Relaxed structures from a DFT study of these cases:
- the reaction O-H* + Hf(NMe2)4 → O-Hf(NMe2)3* + HNMe2 (Hf(NMe2)4 = tetrakis(dimethylamido)hafnium) at a full inhibitor layer of (dimethylamino)trimethylsilane (bound by SiMe3(NMe2) + H* → SiC3H9* + C2H7N; 3.9 per nm²) on amorphous Ta2O5 with 4.7 OH per nm²
- the reaction O-[C3H9Si]* + Hf(NMe2)4 → O-Hf(NMe2)3* + [C3H9Si]NMe2 (Hf(NMe2)4 = tetrakis(dimethylamido)hafnium) at a full inhibitor layer of (dimethylamino)trimethylsilane (bound by SiMe3(NMe2) + H* → SiC3H9* + C2H7N; 3.9 per nm²) on amorphous Ta2O5 with 4.7 OH per nm²
- tetrakis(dimethylamido)hafnium adsorbed on a full inhibitor layer of (dimethylamino)trimethylsilane (bound by SiMe3(NMe2) + H* → SiC3H9* + C2H7N; 3.9 per nm²), less one molecule per cell, on amorphous Ta2O5 with 4.7 OH per nm²
- tetrakis(dimethylamido)hafnium adsorbed on a full inhibitor layer of (dimethylamino)trimethylsilane (bound by SiMe3(NMe2) + H* → SiC3H9* + C2H7N; 3.9 per nm²) on amorphous Ta2O5 with 4.7 OH per nm²
- the reaction O-[C3H9Si]* + Hf(NMe2)4 → O-Hf(NMe2)3* + [C3H9Si]NMe2 (Hf(NMe2)4 = tetrakis(dimethylamido)hafnium) at a full inhibitor layer of (dimethylamino)trimethylsilane (bound by SiMe3(NMe2) + H* → SiC3H9* + C2H7N; 3.9 per nm²), less one molecule per cell, on amorphous Ta2O5 with 4.7 OH per nm²
- the reaction O-H* + Hf(NMe2)4 → O-Hf(NMe2)3* + HNMe2 (Hf(NMe2)4 = tetrakis(dimethylamido)hafnium) at a full inhibitor layer of (dimethylamino)trimethylsilane (bound by SiMe3(NMe2) + H* → SiC3H9* + C2H7N; 3.9 per nm²), less one molecule per cell, on amorphous Ta2O5 with 4.7 OH per nm²

They can include metastable forms and reference structures, such as a clean host or a free molecule. Learned potentials proposed many of the starting structures, and made any amorphous part.

A slab (C12H44O66Si4Ta24), relaxed in r2SCAN+rVV10 with the first 49 atoms held:
150
Lattice="11.1278 0 0 -0.443 11.4116 0 0 0 27.5" pbc="T T F"
H 3.724 9.519 6
H 2.882 7.387 6.176
O 2.842 9.295 6.318
O 2.924 6.495 6.567
H 0.595 9.244 6.573
H 1.854 0.684 7.546
O 0.745 9.534 7.479
H 6.773 5.905 7.679
O 9.882 7.999 7.74
O 7.698 6.181 7.752
O 4.599 10.291 7.785
O 2.536 0.328 8.125
O 4.84 5.154 8.054
Ta 2.679 9.712 8.248
Ta 3.183 6.081 8.387
O 7.596 0.341 8.471
O 9.711 10.951 8.577
H 5.228 4.593 8.747
O 1.61 5.16 8.701
O 10.525 2.332 8.774
O 10.202 5.142 8.752
Ta 9.133 6.652 8.841
O 3.209 7.957 8.753
Ta 5.841 0.005 9.033
O 1.934 2.64 8.963
Ta 10.502 9.309 9.037
O 4.866 1.625 9.154
Ta 9.224 1.087 9.33
Ta 0.371 3.85 9.551
O 7.918 2.576 9.663
O 1.227 9.525 9.707
Ta 3.028 1.444 9.814
O 8.508 8.423 9.819
O 3.427 10.754 9.916
O -0.254 7.551 10.129
O 3.652 5.793 10.381
O 8.093 5.995 10.474
O 5.946 4.169 10.618
O 5.814 10.594 10.649
Ta 7.89 4.029 10.814
O 9.86 3.814 10.904
O 9.649 0.663 11.041
O 5.704 8.032 10.97
O 10.435 9.963 11.014
O 1.763 1.004 11.234
O 3.557 2.826 11.165
O 1.224 3.877 11.188
Ta 7.494 7.897 11.373
O 2.809 8.551 11.393
Ta 4.318 4.607 11.55
Ta 0.811 8.414 11.559
Ta 4.375 9.516 11.615
Ta -0.196 11.402 12.198
O 1.252 6.782 12.457
O 7.723 9.406 12.45
O 3.768 11.217 12.504
O -0.057 2.026 12.561
O 7.999 3.498 12.588
Ta 1.937 2.73 12.712
O 10.217 8.097 12.738
O 1.003 9.983 12.718
O 2.905 4.629 12.944
O 5.358 5.513 12.892
Ta 10.023 3.583 12.986
O 9.927 5.43 12.985
O 7.675 6.829 13.007
O 4.812 9.023 13.371
O 3.565 2.319 13.676
O 9.724 11.096 13.672
O 1.634 0.883 13.758
O 0.757 3.928 13.804
Ta 3.492 0.408 14.071
Ta 1.737 5.818 14.082
Ta 9.64 7.004 14.085
Ta 8.222 10.156 14.155
O 6.733 11.319 14.151
Ta 6.462 5.96 14.328
O 2.945 7.242 14.454
O 9.415 3.206 14.791
O 0.121 6.607 14.959
O 8.634 8.47 14.959
O 2.931 10.119 15.013
O 8.306 5.703 15.162
Ta 4.032 8.577 15.183
O 6.273 4.297 15.281
O 5.581 7.203 15.288
O 4.898 0.817 15.404
O 2.313 5.005 15.709
H 0.144 11.021 15.712
Ta 8.013 3.813 15.895
Ta 6.606 0.349 15.968
O 5.619 9.737 16.037
H 1.557 2.037 16.118
H -0.18 9.326 16.084
O 8.171 10.882 16.103
O 7.366 2.06 16.246
H 3.307 2.075 16.482
C -0.161 10.335 16.503
C 2.315 2.356 16.84
H 5.935 9.303 16.839
O 3.581 8.269 17.019
H 10.271 1.837 17.121
Si 2.228 4.192 17.127
H 0.614 10.351 17.27
Si 9.363 10.848 17.282
H 10.937 3.974 17.471
H 7.53 7.089 17.462
H 2.579 11.025 17.464
O 8.433 4.289 17.649
H 4.598 4.389 17.667
H 2.134 1.818 17.774
H 0.317 5.63 17.767
H 5.975 6.334 17.816
O 6.499 0.062 17.906
C 10.001 1.168 17.942
C 0.593 4.586 17.916
H 0.757 7.979 18
C 3.682 4.74 18.151
H 3.726 5.83 18.185
C 6.936 6.616 18.25
H 8.927 8.633 18.279
H 9.104 1.568 18.418
C 2.882 10.67 18.448
H 6.819 0.758 18.486
Si 3.046 8.814 18.487
C 8.887 9.663 18.635
H 10.816 1.206 18.671
H 3.842 11.137 18.674
C 1.422 7.977 18.867
H 0.595 4.379 18.989
Si 7.868 5.173 18.957
H 6.747 7.365 19.022
H 7.88 9.861 19.01
H 3.661 4.355 19.173
H 1.58 6.939 19.167
H 2.145 11.017 19.178
H 6.07 3.503 19.307
H 9.941 6.451 19.468
H 9.588 9.749 19.471
H 0.909 8.485 19.689
H 5.215 8.913 19.678
C 4.269 8.388 19.833
C 6.812 3.993 19.94
H 4.469 7.319 19.911
C 9.28 5.769 20.004
H 7.437 3.223 20.4
H 9.882 4.942 20.383
H 6.274 4.506 20.74
H 3.866 8.725 20.793
H 8.871 6.308 20.864

A slab (C20H68HfN4O66Si4Ta24), relaxed in r2SCAN+rVV10 with the first 49 atoms held:
187
Lattice="11.1278 0 0 -0.443 11.4116 0 0 0 32.5" pbc="T T F"
H 3.724 9.519 6
H 2.882 7.387 6.176
O 2.842 9.295 6.318
O 2.924 6.495 6.567
H 0.595 9.244 6.573
H 1.854 0.684 7.546
O 0.745 9.534 7.479
H 6.773 5.905 7.679
O 9.882 7.999 7.74
O 7.698 6.181 7.752
O 4.599 10.291 7.785
O 2.536 0.328 8.125
O 4.84 5.154 8.054
Ta 2.679 9.712 8.248
Ta 3.183 6.081 8.387
O 7.596 0.341 8.471
O 9.711 10.951 8.577
H 5.228 4.593 8.747
O 1.61 5.16 8.701
O 10.525 2.332 8.774
O 10.202 5.142 8.752
Ta 9.133 6.652 8.841
O 3.209 7.957 8.753
Ta 5.841 0.005 9.033
O 1.934 2.64 8.963
Ta 10.502 9.309 9.037
O 4.866 1.625 9.154
Ta 9.224 1.087 9.33
Ta 0.371 3.85 9.551
O 7.918 2.576 9.663
O 1.227 9.525 9.707
Ta 3.028 1.444 9.814
O 8.508 8.423 9.819
O 3.427 10.754 9.916
O -0.254 7.551 10.129
O 3.652 5.793 10.381
O 8.093 5.995 10.474
O 5.946 4.169 10.618
O 5.814 10.594 10.649
Ta 7.89 4.029 10.814
O 9.86 3.814 10.904
O 9.649 0.663 11.041
O 5.704 8.032 10.97
O 10.435 9.963 11.014
O 1.763 1.004 11.234
O 3.557 2.826 11.165
O 1.224 3.877 11.188
Ta 7.494 7.897 11.373
O 2.809 8.551 11.393
Ta 4.322 4.609 11.546
Ta 0.808 8.424 11.549
Ta 4.378 9.532 11.609
Ta -0.194 11.39 12.216
O 1.211 6.761 12.395
O 7.701 9.439 12.407
O 3.872 11.258 12.539
O -0.017 2.009 12.623
O 8.006 3.463 12.573
Ta 1.98 2.73 12.724
O 10.186 8.098 12.739
O 0.977 9.972 12.743
O 2.895 4.64 12.921
O 5.344 5.516 12.893
Ta 10.029 3.576 12.992
O 9.893 5.423 12.964
O 7.638 6.809 12.983
O 4.851 9.024 13.352
O 3.688 2.403 13.677
O 9.702 11.108 13.672
O 1.809 0.914 13.779
O 0.777 3.936 13.811
Ta 1.721 5.849 14.03
Ta 3.706 0.526 14.132
Ta 9.594 6.986 14.064
Ta 8.169 10.15 14.126
Ta 6.434 5.966 14.335
O 2.899 7.333 14.299
O 6.741 11.288 14.335
O 9.383 3.272 14.788
O 0.09 6.546 14.916
O 8.457 8.413 14.874
O 2.971 10.183 14.956
O 8.26 5.709 15.146
Ta 3.994 8.603 15.112
H -0.172 9.464 15.071
O 6.244 4.259 15.242
O 5.503 7.176 15.301
O 5.039 0.749 15.617
H 0.252 1.066 15.661
O 2.442 5.156 15.659
Ta 7.954 3.807 15.914
H 2.246 2.194 16.019
C -0.307 9.396 16.152
O 5.559 9.66 16.174
O 8.239 10.738 16.203
Ta 6.73 0.237 16.317
O 7.464 2.03 16.341
H 10.432 8.413 16.417
H 3.923 2.547 16.501
H 0.7 9.442 16.559
C 10.934 0.993 16.655
H 10.164 1.761 16.724
H 6.092 9.017 16.663
C 2.879 2.612 16.807
O 3.297 8.232 16.878
Si 9.758 10.721 16.924
H 0.025 3.908 17.005
Si 2.402 4.38 17.09
H 1.676 10.87 17.131
H 7.834 7.532 17.188
H 0.572 1.224 17.396
H 3.292 11.296 17.543
O 8.247 4.518 17.627
H 2.734 1.994 17.693
C 0.653 4.466 17.705
H 0.297 5.496 17.714
H 6.228 6.973 17.687
H 4.654 4.816 17.942
C 2.417 10.757 17.917
H 3.658 6.262 18.035
C 7.242 7.183 18.04
O 6.71 0.091 18.201
C 3.661 5.186 18.212
Si 2.856 8.977 18.262
H 8.581 1.832 18.388
H 0.591 8.024 18.387
H 0.515 4.036 18.7
C 9.632 10.274 18.717
Si 8.007 5.672 18.816
H 7.191 7.99 18.778
H 2.018 11.255 18.804
H 5.594 2.414 18.86
H 9.261 9.257 18.857
H 10.277 6.679 18.991
H 5.168 9.464 18.982
H 4.478 0.364 19.124
C 1.444 8.071 19.064
H 10.142 1.643 19.213
H 10.628 10.329 19.166
C 9.124 2.05 19.304
H 3.901 2.675 19.322
H 3.497 4.999 19.276
H 1.724 7.048 19.322
H 8.984 10.944 19.278
H 9.231 3.137 19.386
C 4.319 8.924 19.414
C 9.599 6.14 19.648
H 4.629 7.887 19.557
C 4.859 2.272 19.654
H 5.863 4.886 19.805
N 4.745 0.84 19.981
H 1.112 8.57 19.979
C 6.909 4.907 20.109
H 10.135 5.28 20.054
H 7.234 3.881 20.307
Hf 6.944 0.116 20.405
H 4.079 9.332 20.399
N 8.446 1.502 20.46
H 5.175 2.813 20.542
H 9.358 6.806 20.483
H 2.733 1.06 20.622
C 3.683 0.644 20.978
H 6.975 5.465 21.046
H 7.414 7.67 21.104
N 7.312 9.775 21.121
H 5.776 8.32 21.187
H 3.104 10.995 21.188
C 6.797 8.481 21.514
H 9.284 9.093 21.471
H 9.111 10.845 21.483
H 10.238 1.591 21.568
C 9.182 1.896 21.648
H 9.18 2.99 21.767
C 8.616 9.918 21.76
H 3.966 1.143 21.899
H 6.621 2.761 22.103
N 6.41 0.68 22.349
H 8.761 1.444 22.543
H 6.824 8.362 22.609
C 6.253 2.035 22.828
H 8.519 9.895 22.857
H 5.206 2.295 23.07
H 5.688 10.141 23.09
C 5.594 11.178 23.408
H 4.553 11.332 23.741
H 6.82 2.191 23.76
H 6.224 11.317 24.302

A slab (C18H61HfN3O66Si4Ta24), relaxed in r2SCAN+rVV10 with the first 49 atoms held:
177
Lattice="11.1278 0 0 -0.443 11.4116 0 0 0 32.5" pbc="T T F"
H 3.724 9.519 6
H 2.882 7.387 6.176
O 2.842 9.295 6.318
O 2.924 6.495 6.567
H 0.595 9.244 6.573
H 1.854 0.684 7.546
O 0.745 9.534 7.479
H 6.773 5.905 7.679
O 9.882 7.999 7.74
O 7.698 6.181 7.752
O 4.599 10.291 7.785
O 2.536 0.328 8.125
O 4.84 5.154 8.054
Ta 2.679 9.712 8.248
Ta 3.183 6.081 8.387
O 7.596 0.341 8.471
O 9.711 10.951 8.577
H 5.228 4.593 8.747
O 1.61 5.16 8.701
O 10.525 2.332 8.774
O 10.202 5.142 8.752
Ta 9.133 6.652 8.841
O 3.209 7.957 8.753
Ta 5.841 0.005 9.033
O 1.934 2.64 8.963
Ta 10.502 9.309 9.037
O 4.866 1.625 9.154
Ta 9.224 1.087 9.33
Ta 0.371 3.85 9.551
O 7.918 2.576 9.663
O 1.227 9.525 9.707
Ta 3.028 1.444 9.814
O 8.508 8.423 9.819
O 3.427 10.754 9.916
O -0.254 7.551 10.129
O 3.652 5.793 10.381
O 8.093 5.995 10.474
O 5.946 4.169 10.618
O 5.814 10.594 10.649
Ta 7.89 4.029 10.814
O 9.86 3.814 10.904
O 9.649 0.663 11.041
O 5.704 8.032 10.97
O 10.435 9.963 11.014
O 1.763 1.004 11.234
O 3.557 2.826 11.165
O 1.224 3.877 11.188
Ta 7.494 7.897 11.373
O 2.809 8.551 11.393
Ta 4.319 4.605 11.546
Ta 0.808 8.418 11.554
Ta 4.374 9.529 11.607
Ta -0.186 11.396 12.204
O 1.222 6.77 12.422
O 7.708 9.432 12.416
O 3.829 11.252 12.523
O -0.033 2.019 12.608
O 8.002 3.471 12.578
Ta 1.959 2.74 12.725
O 10.193 8.099 12.736
O 0.986 9.974 12.734
O 2.895 4.647 12.93
O 5.355 5.495 12.895
Ta 10.017 3.579 13.001
O 9.899 5.424 12.969
O 7.645 6.821 12.995
O 4.837 9.036 13.353
O 3.644 2.389 13.679
O 9.723 11.105 13.67
O 1.751 0.907 13.769
O 0.769 3.939 13.816
Ta 3.637 0.499 14.109
Ta 1.732 5.846 14.057
Ta 9.61 6.991 14.071
Ta 8.204 10.152 14.124
Ta 6.444 5.953 14.333
O 6.772 11.332 14.264
O 2.905 7.324 14.357
O 9.384 3.272 14.802
O 0.097 6.569 14.935
O 8.533 8.437 14.903
O 2.964 10.182 14.987
Ta 4.012 8.61 15.135
O 8.273 5.715 15.162
H -0.036 9.656 15.153
O 6.261 4.262 15.27
O 5.515 7.171 15.282
O 5.033 0.779 15.519
O 2.408 5.122 15.689
H 0.128 1.271 15.781
Ta 7.974 3.826 15.944
H 2.25 2.074 16.107
O 5.631 9.677 16.058
O 8.26 10.795 16.146
Ta 6.718 0.284 16.169
C -0.212 9.566 16.226
O 7.468 2.044 16.356
H 3.93 2.569 16.422
H 10.616 8.543 16.455
H 6.074 9.101 16.695
H 0.759 9.725 16.694
C 10.882 1.099 16.794
C 2.915 2.567 16.821
O 3.432 8.277 16.937
Si 9.732 10.806 16.949
H 10.132 1.861 17
H 0 3.935 17.039
Si 2.398 4.321 17.113
H 7.788 7.545 17.24
H 2.04 11.033 17.368
H 0.577 1.245 17.497
H 2.913 1.983 17.743
O 8.274 4.503 17.669
H 6.173 6.941 17.668
C 0.658 4.421 17.763
H 4.665 4.72 17.915
H 0.336 5.458 17.855
O 6.667 0.003 18.068
C 7.173 7.15 18.055
C 3.681 5.071 18.239
H 3.683 6.158 18.174
H 0.696 7.895 18.189
C 2.629 10.741 18.235
H 3.584 11.266 18.166
Si 2.939 8.908 18.369
H 9.062 2.015 18.742
H 0.524 3.925 18.728
C 9.472 10.345 18.729
Si 7.948 5.651 18.848
H 7.083 7.923 18.827
H 8.923 9.407 18.844
H 10.148 6.778 19.012
C 1.445 7.976 18.976
H 2.119 11.099 19.134
H 5.221 9.171 19.248
H 10.442 10.225 19.22
H 3.542 4.773 19.283
H 1.712 6.964 19.288
H 8.945 11.126 19.279
H 4.971 2.145 19.411
C 4.297 8.716 19.623
C 9.51 6.209 19.687
C 9.178 2.212 19.807
H 0.984 8.476 19.833
H 9.219 3.3 19.934
H 5.751 5.121 19.87
H 4.526 7.679 19.877
Hf 6.858 0.096 20.07
H 3.42 1.67 20.106
H 10.157 1.815 20.127
H 6.891 3.798 20.119
C 6.792 4.886 20.095
H 10.106 5.4 20.109
C 4.48 1.842 20.344
H 9.226 6.88 20.505
H 3.993 9.239 20.533
N 8.086 1.638 20.555
N 5.104 0.658 20.904
H 4.536 2.697 21.035
H 7.011 5.267 21.096
N 7.222 10.067 21.315
H 7.187 7.947 21.473
H 9.208 9.361 21.549
H 9.054 11.12 21.483
H 5.614 8.731 21.638
C 8.573 10.212 21.842
C 8.11 2.063 21.944
C 6.67 8.841 21.86
H 2.955 11.314 21.896
H 8.011 3.154 22.029
C 4.438 0.203 22.1
H 9.053 1.78 22.434
H 7.292 1.606 22.506
H 4.517 10.758 22.531
H 4.398 0.991 22.868
H 8.561 10.243 22.941
H 6.785 8.822 22.954

A slab (C12H44O66Si4Ta24), relaxed in r2SCAN+rVV10 with the first 49 atoms held:
150
Lattice="11.1278 0 0 -0.443 11.4116 0 0 0 27.5" pbc="T T F"
H 3.724 9.519 6
H 2.882 7.387 6.176
O 2.842 9.295 6.318
O 2.924 6.495 6.567
H 0.595 9.244 6.573
H 1.854 0.684 7.546
O 0.745 9.534 7.479
H 6.773 5.905 7.679
O 9.882 7.999 7.74
O 7.698 6.181 7.752
O 4.599 10.291 7.785
O 2.536 0.328 8.125
O 4.84 5.154 8.054
Ta 2.679 9.712 8.248
Ta 3.183 6.081 8.387
O 7.596 0.341 8.471
O 9.711 10.951 8.577
H 5.228 4.593 8.747
O 1.61 5.16 8.701
O 10.525 2.332 8.774
O 10.202 5.142 8.752
Ta 9.133 6.652 8.841
O 3.209 7.957 8.753
Ta 5.841 0.005 9.033
O 1.934 2.64 8.963
Ta 10.502 9.309 9.037
O 4.866 1.625 9.154
Ta 9.224 1.087 9.33
Ta 0.371 3.85 9.551
O 7.918 2.576 9.663
O 1.227 9.525 9.707
Ta 3.028 1.444 9.814
O 8.508 8.423 9.819
O 3.427 10.754 9.916
O -0.254 7.551 10.129
O 3.652 5.793 10.381
O 8.093 5.995 10.474
O 5.946 4.169 10.618
O 5.814 10.594 10.649
Ta 7.89 4.029 10.814
O 9.86 3.814 10.904
O 9.649 0.663 11.041
O 5.704 8.032 10.97
O 10.435 9.963 11.014
O 1.763 1.004 11.234
O 3.557 2.826 11.165
O 1.224 3.877 11.188
Ta 7.494 7.897 11.373
O 2.809 8.551 11.393
Ta 4.314 4.607 11.553
Ta 0.81 8.415 11.567
Ta 4.368 9.515 11.577
Ta -0.213 11.395 12.22
O 1.305 6.819 12.527
O 7.674 9.403 12.478
O 3.775 11.186 12.507
O -0.054 2.021 12.573
O 8.001 3.52 12.592
Ta 1.938 2.725 12.715
O 10.218 8.077 12.711
O 1.01 9.98 12.714
O 5.369 5.517 12.875
Ta 10.027 3.591 12.985
O 2.918 4.634 12.975
O 9.946 5.429 12.999
O 7.695 6.824 13.004
O 4.816 8.963 13.315
O 3.572 2.298 13.659
O 9.711 11.01 13.668
O 1.634 0.867 13.761
O 0.769 3.932 13.808
O 7.32 0.19 14.108
Ta 3.495 0.388 14.069
Ta 1.753 5.824 14.138
Ta 9.64 7.026 14.089
Ta 8.141 10.179 14.179
Ta 6.498 5.907 14.31
O 2.98 7.235 14.617
O 9.416 3.177 14.786
O 0.125 6.623 14.957
O 8.663 8.485 14.966
O 2.999 10.092 15.009
Ta 4.16 8.584 15.131
O 6.323 4.235 15.231
O 8.331 5.693 15.165
O 4.948 0.8 15.346
O 5.624 7.117 15.314
O 6.079 9.66 15.503
O 2.221 5.005 15.803
Ta 6.671 0.415 15.928
Ta 8.056 3.806 15.916
H 0.201 10.648 15.888
H 1.602 2.071 16.027
O 8.227 10.963 16.121
H 6.453 9.142 16.228
H 3.371 2.021 16.299
O 7.375 2.096 16.395
H 10.714 9.076 16.41
C 2.408 2.3 16.728
C -0.237 10.103 16.73
H 10.505 1.863 16.928
O 4.079 8.581 17.057
Si 2.422 4.109 17.16
H 4.873 4.269 17.292
H 9.148 7.495 17.278
Si 9.36 10.949 17.349
H 10.562 6.459 17.431
H 0.504 10.074 17.529
H 2.439 11.017 17.468
H 2.255 1.703 17.628
O 8.529 4.354 17.631
O 5.9 11.258 17.722
C 10.198 1.296 17.81
H 0.069 4.047 17.908
C 4.046 4.591 17.931
H 1.383 7.712 17.91
H 4.117 5.676 18.036
C 9.73 6.896 17.983
H 6.503 6.699 18.075
H 5.854 10.404 18.154
H 9.346 1.801 18.269
C 1.015 4.358 18.357
H 11.029 1.324 18.521
Si 3.401 9.006 18.502
C 2.845 10.781 18.451
H 4.112 0.06 18.637
H 8.109 9.168 18.585
H 0.906 5.379 18.716
Si 8.636 5.604 18.74
H 10.14 7.574 18.733
C 1.977 7.853 18.815
C 8.629 10.093 18.845
H 4.179 4.137 18.917
C 6.944 6.317 19.002
H 2.349 6.877 19.129
H 1.187 3.712 19.224
H 2.065 10.965 19.195
H 6.248 5.592 19.427
H 7.927 10.757 19.354
H 1.317 8.227 19.601
H 9.418 9.831 19.556
H 7.022 7.154 19.702
H 5.575 9.301 19.795
C 4.617 8.786 19.906
H 4.833 7.73 20.075
H 10.22 4.393 20.225
C 9.25 4.875 20.336
H 8.539 4.133 20.706
H 4.156 9.181 20.816
H 9.342 5.653 21.098

A slab (C20H68HfN4O66Si4Ta24), relaxed in r2SCAN+rVV10 with the first 49 atoms held:
187
Lattice="11.1278 0 0 -0.443 11.4116 0 0 0 32.5" pbc="T T F"
H 3.724 9.519 6
H 2.882 7.387 6.176
O 2.842 9.295 6.318
O 2.924 6.495 6.567
H 0.595 9.244 6.573
H 1.854 0.684 7.546
O 0.745 9.534 7.479
H 6.773 5.905 7.679
O 9.882 7.999 7.74
O 7.698 6.181 7.752
O 4.599 10.291 7.785
O 2.536 0.328 8.125
O 4.84 5.154 8.054
Ta 2.679 9.712 8.248
Ta 3.183 6.081 8.387
O 7.596 0.341 8.471
O 9.711 10.951 8.577
H 5.228 4.593 8.747
O 1.61 5.16 8.701
O 10.525 2.332 8.774
O 10.202 5.142 8.752
Ta 9.133 6.652 8.841
O 3.209 7.957 8.753
Ta 5.841 0.005 9.033
O 1.934 2.64 8.963
Ta 10.502 9.309 9.037
O 4.866 1.625 9.154
Ta 9.224 1.087 9.33
Ta 0.371 3.85 9.551
O 7.918 2.576 9.663
O 1.227 9.525 9.707
Ta 3.028 1.444 9.814
O 8.508 8.423 9.819
O 3.427 10.754 9.916
O -0.254 7.551 10.129
O 3.652 5.793 10.381
O 8.093 5.995 10.474
O 5.946 4.169 10.618
O 5.814 10.594 10.649
Ta 7.89 4.029 10.814
O 9.86 3.814 10.904
O 9.649 0.663 11.041
O 5.704 8.032 10.97
O 10.435 9.963 11.014
O 1.763 1.004 11.234
O 3.557 2.826 11.165
O 1.224 3.877 11.188
Ta 7.494 7.897 11.373
O 2.809 8.551 11.393
Ta 4.32 4.592 11.551
Ta 0.806 8.439 11.55
Ta 4.363 9.53 11.563
Ta -0.213 11.41 12.212
O 7.675 9.421 12.433
O 1.287 6.814 12.458
O 3.791 11.221 12.491
O -0.064 2.04 12.611
O 7.979 3.485 12.585
Ta 1.914 2.762 12.727
O 10.201 8.06 12.69
O 0.987 9.985 12.727
O 2.892 4.67 12.928
O 5.396 5.365 12.964
O 9.898 5.414 13.003
O 7.647 6.82 13.035
Ta 9.965 3.578 13.053
O 4.818 8.995 13.3
O 9.678 11.043 13.629
O 3.575 2.366 13.658
O 1.666 0.895 13.769
O 0.768 3.966 13.845
O 7.292 0.187 14.07
Ta 3.545 0.46 14.056
Ta 1.76 5.873 14.067
Ta 9.617 7.021 14.075
Ta 8.118 10.182 14.139
Ta 6.489 5.871 14.39
O 2.91 7.387 14.521
O 9.356 3.256 14.833
O 0.132 6.625 14.916
O 8.651 8.494 14.919
O 3.04 10.172 15.007
Ta 4.149 8.626 15.098
O 8.336 5.705 15.248
O 4.987 0.871 15.346
O 5.562 7.118 15.302
H 0.09 10.369 15.259
O 6.129 9.638 15.421
O 6.317 4.302 15.504
O 2.504 5.165 15.69
Ta 6.705 0.411 15.909
H 10.86 1.89 16.006
H 2.062 2.091 16.102
Ta 8.061 3.853 16.138
H 6.513 9.121 16.142
O 8.268 10.959 16.078
H -0.156 4.225 16.225
H 10.766 9.028 16.31
C -0.133 10.091 16.288
O 7.459 2.052 16.389
H 3.703 2.628 16.511
C 2.665 2.61 16.851
H 0.781 10.25 16.858
C 10.64 1.497 16.996
Si 9.649 11.149 16.999
Si 2.105 4.366 17.059
O 4.023 8.66 17.071
C 0.264 4.593 17.162
H 0.033 5.657 17.227
H 1.18 7.727 17.218
H 8.83 6.627 17.326
H 8.172 8.251 17.324
H 2.638 11.291 17.329
H 9.882 2.121 17.475
H 0.414 1.571 17.605
H 5.347 10.183 17.632
O 5.841 11.014 17.607
H 2.62 2.043 17.782
O 8.337 4.189 17.942
C 8.703 7.519 17.936
H 5.252 1.687 17.988
H 5.621 3.411 17.976
H 10.901 4.065 17.97
H 9.691 7.931 18.136
C 1.413 8.061 18.232
H 3.296 6.128 18.303
Si 3.004 9.037 18.33
C 2.691 10.878 18.336
H 6.261 5.439 18.376
C 2.973 5.114 18.537
H 5.526 7.02 18.476
C 5.486 2.544 18.625
H 0.584 8.683 18.576
H 3.86 4.545 18.802
C 9.286 10.8 18.789
H 1.752 11.109 18.849
H 1.464 7.184 18.875
H 3.493 11.401 18.86
C 6.137 6.301 19.032
H 9.054 9.765 19.008
H 8.893 0.01 19.127
H 10.389 5.812 19.114
H 4.581 2.713 19.233
H 2.327 5.154 19.419
H 10.166 11.079 19.378
N 6.633 2.302 19.463
Si 7.746 7.114 19.466
H 6.079 0.297 19.74
H 0.054 3.47 19.65
H 5.56 6.001 19.909
H 6.924 9.389 19.875
H 0.314 1.769 20.025
Hf 8.086 3.619 20.037
C 3.774 8.664 19.99
C 10.192 6.076 20.148
H 4.723 9.182 20.136
H 3.921 7.602 20.183
C 6.356 1.172 20.335
H 10.554 7.097 20.321
C -0.079 2.715 20.423
N 8.748 5.957 20.451
C 7.377 8.622 20.51
H 3.083 9.047 20.749
N 9.66 2.59 20.826
H 10.754 5.409 20.806
H 7.231 0.897 20.923
H 5.177 3.921 20.895
H 5.533 1.389 21.035
H 8.261 9.073 20.963
H 0.556 2.997 21.277
H 6.669 8.387 21.307
H 9.841 0.573 21.446
C 9.564 1.558 21.847
N 7.051 3.776 21.847
C 5.623 4 21.889
C 8.604 6.264 21.893
H 9.024 7.25 22.117
H 7.559 6.239 22.191
H 8.558 1.493 22.254
H 5.372 5.002 22.285
H 5.113 3.276 22.543
H 9.146 5.523 22.479
H 10.249 1.776 22.679
H 8.63 3.59 23.231
C 7.549 3.727 23.204
H 7.092 2.89 23.757
H 7.313 4.64 23.778
